Relaxed structures from a DFT study of cyclo[CCHCH2CH2CHCHCHCH] adsorbed on Si-terminated IrSi(011) (axes b < a < c)

They can include metastable forms and reference structures, such as a clean host or a free molecule. Learned potentials proposed many of the starting structures, and made any amorphous part.

A slab (C8H9Ir48Si48), relaxed in rev-vdW-DF2 with the first 48 atoms held:
113
Lattice="13.176 0 0 -5.5698 11.9409 0 0 0 25" pbc="T T F"
Si 6.923 2.416 6
Si -0.296 2.818 6
Si 2.237 5.401 6
Si 8.194 5.803 6
Si -2.449 8.386 6
Si 3.507 8.788 6
Si 6.04 11.371 6
Si -1.179 11.774 6
Ir 0.398 0.6 6.788
Ir 4.62 2.107 6.788
Ir 8.888 3.585 6.788
Ir -0.066 5.092 6.788
Ir 4.201 6.571 6.788
Ir 8.423 8.078 6.788
Ir -0.485 9.556 6.788
Ir 3.737 11.063 6.788
Ir 6.696 0.194 7.05
Ir 10.963 1.672 7.05
Ir 2.009 3.179 7.05
Ir 6.277 4.657 7.05
Ir -2.677 6.164 7.05
Ir 1.59 7.643 7.05
Ir 5.812 9.15 7.05
Ir -3.096 10.628 7.05
Si 2.703 0.961 7.837
Si 8.66 1.364 7.837
Si 11.193 3.947 7.837
Si 3.973 4.349 7.837
Si 6.506 6.932 7.837
Si -0.713 7.334 7.837
Si 1.82 9.917 7.837
Si 7.777 10.319 7.837
Si 12.434 0.724 8.916
Si 5.215 1.126 8.916
Si 7.747 3.709 8.916
Si 0.528 4.111 8.916
Si 3.061 6.694 8.916
Si 9.018 7.096 8.916
Si -1.625 9.68 8.916
Si 4.331 10.082 8.916
Ir 10.131 0.415 9.704
Ir 1.222 1.894 9.704
Ir 5.444 3.401 9.704
Ir 9.712 4.879 9.704
Ir 0.758 6.386 9.704
Ir 5.025 7.864 9.704
Ir -3.929 9.371 9.704
Ir 0.339 10.849 9.704
Ir 7.524 1.498 9.916
Ir -1.381 2.961 9.896
Ir 2.833 4.491 9.904
Ir 7.115 5.962 9.908
Ir -1.849 7.474 9.941
Ir 2.43 8.942 9.888
Ir 6.64 10.456 9.915
Ir -2.259 11.93 9.91
Si 3.512 2.269 10.732
Si 9.509 2.648 10.733
Si -1.16 5.25 10.706
Si 4.813 5.639 10.721
Si 7.311 8.237 10.744
Si 0.147 8.621 10.712
Si -4.551 11.602 10.738
Si 2.629 11.218 10.752
Si -3.257 8.464 11.848
Si 0.091 2.115 11.872
Si 6.124 2.463 11.877
Si 8.608 5.083 11.887
Si 1.399 5.485 11.913
Si 3.916 8.108 11.875
Si -0.776 11.078 11.89
Si 5.247 11.434 11.889
Ir 2.145 3.26 12.548
Ir 6.282 4.818 12.546
Ir 1.612 7.816 12.51
Ir 6.836 0.253 12.602
Ir 10.956 1.833 12.565
Ir -2.586 6.249 12.583
Ir 5.961 9.225 12.606
Ir -3.078 10.787 12.589
Ir -0.532 4.299 12.711
Ir -1.009 8.784 12.745
Ir 4.184 1.332 12.799
Ir 8.351 2.854 12.761
Ir 3.67 5.849 12.778
Ir 7.989 7.307 12.809
Ir 3.313 10.287 12.814
Ir 7.49 11.824 12.796
Si 9.094 0.632 13.422
Si 1.855 1.051 13.404
Si 4.399 3.62 13.392
Si 5.65 7 13.406
Si 8.21 9.591 13.411
Si 0.964 9.955 13.41
Si 10.333 3.99 13.564
Si -0.238 6.563 13.642
C -2.682 6.311 14.659
H -2.506 8.42 14.854
C 10.436 4.916 15.262
C -2.46 7.447 15.368
C 0.162 6.288 15.516
H 1.267 6.305 15.495
C -1.51 4.378 15.917
H 9.541 4.775 15.894
C -0.271 4.914 15.964
H 0.044 8.382 16.076
H 11.543 3.37 16.332
H 0.509 4.297 16.424
C -0.284 7.408 16.482
C -1.818 7.447 16.717
H -2.121 6.567 17.304
H -2.076 8.348 17.294
H 0.225 7.278 17.453

A slab (C8H9Ir48Si48), relaxed in rev-vdW-DF2 with the first 48 atoms held:
113
Lattice="13.176 0 0 -5.5698 11.9409 0 0 0 25" pbc="T T F"
Si 6.923 2.416 6
Si -0.296 2.818 6
Si 2.237 5.401 6
Si 8.194 5.803 6
Si -2.449 8.386 6
Si 3.507 8.788 6
Si 6.04 11.371 6
Si -1.179 11.774 6
Ir 0.398 0.6 6.788
Ir 4.62 2.107 6.788
Ir 8.888 3.585 6.788
Ir -0.066 5.092 6.788
Ir 4.201 6.571 6.788
Ir 8.423 8.078 6.788
Ir -0.485 9.556 6.788
Ir 3.737 11.063 6.788
Ir 6.696 0.194 7.05
Ir 10.963 1.672 7.05
Ir 2.009 3.179 7.05
Ir 6.277 4.657 7.05
Ir -2.677 6.164 7.05
Ir 1.59 7.643 7.05
Ir 5.812 9.15 7.05
Ir -3.096 10.628 7.05
Si 2.703 0.961 7.837
Si 8.66 1.364 7.837
Si 11.193 3.947 7.837
Si 3.973 4.349 7.837
Si 6.506 6.932 7.837
Si -0.713 7.334 7.837
Si 1.82 9.917 7.837
Si 7.777 10.319 7.837
Si 12.434 0.724 8.916
Si 5.215 1.126 8.916
Si 7.747 3.709 8.916
Si 0.528 4.111 8.916
Si 3.061 6.694 8.916
Si 9.018 7.096 8.916
Si -1.625 9.68 8.916
Si 4.331 10.082 8.916
Ir 10.131 0.415 9.704
Ir 1.222 1.894 9.704
Ir 5.444 3.401 9.704
Ir 9.712 4.879 9.704
Ir 0.758 6.386 9.704
Ir 5.025 7.864 9.704
Ir -3.929 9.371 9.704
Ir 0.339 10.849 9.704
Ir 7.521 1.504 9.908
Ir -1.377 2.971 9.912
Ir 2.833 4.496 9.883
Ir 7.108 5.956 9.91
Ir -1.852 7.481 9.905
Ir 2.424 8.943 9.914
Ir 6.635 10.456 9.898
Ir -2.26 11.931 9.971
Si 3.508 2.292 10.697
Si 9.504 2.646 10.743
Si -1.176 5.26 10.718
Si 4.809 5.634 10.747
Si 7.317 8.244 10.718
Si 0.134 8.616 10.732
Si 2.626 11.229 10.733
Si -4.549 11.597 10.748
Si 0.108 2.096 11.903
Si 6.12 2.484 11.889
Si 8.572 5.098 11.874
Si 1.439 5.488 11.87
Si 3.884 8.089 11.882
Si -3.294 8.501 11.908
Si -0.784 11.07 11.865
Si 5.24 11.443 11.873
Ir 2.142 3.267 12.477
Ir -2.547 6.251 12.543
Ir 5.945 9.213 12.528
Ir 6.831 0.273 12.572
Ir 10.969 1.84 12.588
Ir 6.265 4.814 12.59
Ir 1.591 7.808 12.607
Ir 4.139 1.314 12.721
Ir -3.058 10.783 12.691
Ir 7.475 11.8 12.741
Ir 8.36 2.868 12.804
Ir -0.506 4.313 12.771
Ir 3.669 5.856 12.81
Ir 7.976 7.283 12.751
Ir -1.008 8.831 12.778
Ir 3.303 10.294 12.789
Si 9.088 0.631 13.406
Si 4.362 3.59 13.39
Si 10.342 4.04 13.397
Si -0.296 6.584 13.401
Si 5.652 7.02 13.413
Si 0.969 10 13.404
Si 1.786 1.08 13.61
Si 8.12 9.547 13.566
H -2.487 9.376 14.913
C -2.977 10.366 14.919
C -4.431 10.156 15.211
C 1.954 1.411 15.517
H 2.143 2.499 15.508
C -2.087 11.345 15.567
C 3.239 0.715 15.832
H -1.079 10.972 15.782
H -0.17 1.427 16.021
H 6.87 10.441 16.09
C 7.936 10.697 16.147
H 4.057 1.301 16.263
C 0.787 1.191 16.517
C -4.857 11.732 17.156
H 0.911 1.925 17.332
H -3.887 11.494 17.617
H 7.571 11.761 17.963

A slab (C8H9Ir48Si48), relaxed in rev-vdW-DF2 with the first 48 atoms held:
113
Lattice="13.176 0 0 -5.5698 11.9409 0 0 0 25" pbc="T T F"
Si 6.923 2.416 6
Si -0.296 2.818 6
Si 2.237 5.401 6
Si 8.194 5.803 6
Si -2.449 8.386 6
Si 3.507 8.788 6
Si 6.04 11.371 6
Si -1.179 11.774 6
Ir 0.398 0.6 6.788
Ir 4.62 2.107 6.788
Ir 8.888 3.585 6.788
Ir -0.066 5.092 6.788
Ir 4.201 6.571 6.788
Ir 8.423 8.078 6.788
Ir -0.485 9.556 6.788
Ir 3.737 11.063 6.788
Ir 6.696 0.194 7.05
Ir 10.963 1.672 7.05
Ir 2.009 3.179 7.05
Ir 6.277 4.657 7.05
Ir -2.677 6.164 7.05
Ir 1.59 7.643 7.05
Ir 5.812 9.15 7.05
Ir -3.096 10.628 7.05
Si 2.703 0.961 7.837
Si 8.66 1.364 7.837
Si 11.193 3.947 7.837
Si 3.973 4.349 7.837
Si 6.506 6.932 7.837
Si -0.713 7.334 7.837
Si 1.82 9.917 7.837
Si 7.777 10.319 7.837
Si 12.434 0.724 8.916
Si 5.215 1.126 8.916
Si 7.747 3.709 8.916
Si 0.528 4.111 8.916
Si 3.061 6.694 8.916
Si 9.018 7.096 8.916
Si -1.625 9.68 8.916
Si 4.331 10.082 8.916
Ir 10.131 0.415 9.704
Ir 1.222 1.894 9.704
Ir 5.444 3.401 9.704
Ir 9.712 4.879 9.704
Ir 0.758 6.386 9.704
Ir 5.025 7.864 9.704
Ir -3.929 9.371 9.704
Ir 0.339 10.849 9.704
Ir 7.533 1.499 9.911
Ir -1.376 2.981 9.91
Ir 2.837 4.486 9.909
Ir 7.111 5.943 9.903
Ir -1.843 7.483 9.913
Ir 2.42 8.954 9.916
Ir 6.633 10.454 9.872
Ir -2.274 11.926 9.907
Si 3.517 2.261 10.731
Si 9.506 2.656 10.745
Si -1.175 5.263 10.735
Si 4.83 5.626 10.734
Si 7.347 8.237 10.676
Si 0.131 8.624 10.75
Si 2.664 11.19 10.8
Si -4.619 11.618 10.833
Si 3.896 8.075 11.842
Si 5.328 11.519 11.819
Si 0.107 2.11 11.896
Si 6.143 2.492 11.879
Si 8.587 5.125 11.874
Si 1.445 5.479 11.873
Si -3.281 8.487 11.922
Si -0.776 11.08 11.882
Ir 5.905 9.266 12.424
Ir 6.911 0.252 12.552
Ir 10.983 1.909 12.605
Ir 2.161 3.24 12.572
Ir 6.269 4.833 12.61
Ir -2.538 6.281 12.568
Ir 1.63 7.852 12.594
Ir -3.121 10.807 12.574
Ir 3.669 5.855 12.743
Ir 7.922 7.285 12.717
Ir 4.216 1.319 12.784
Ir 8.362 2.912 12.816
Ir -0.486 4.345 12.796
Ir -0.998 8.861 12.814
Ir 7.444 11.84 13.088
Ir 3.457 10.328 13.194
Si 9.095 0.725 13.373
Si 1.9 1.034 13.437
Si 4.409 3.617 13.406
Si 10.348 4.088 13.423
Si -0.272 6.626 13.401
Si 1.036 10.004 13.453
Si 5.656 7.008 13.595
Si 8.181 9.514 13.582
C 5.023 9.355 14.307
C 4.937 10.628 14.942
C 6.084 11.58 14.98
C 5.053 8.058 15.104
H 11.41 0.664 15.273
H 4.042 7.716 15.388
C 7.369 11.148 15.39
C 7.955 9.749 15.457
H -4.185 9.881 15.818
H 7.91 7.674 15.922
H 4.361 10.664 15.881
H -5.209 11.925 15.876
C 7.382 8.573 16.292
C 5.882 8.245 16.386
H 5.807 7.317 16.978
H 5.382 9.021 16.994
H 7.719 8.71 17.335
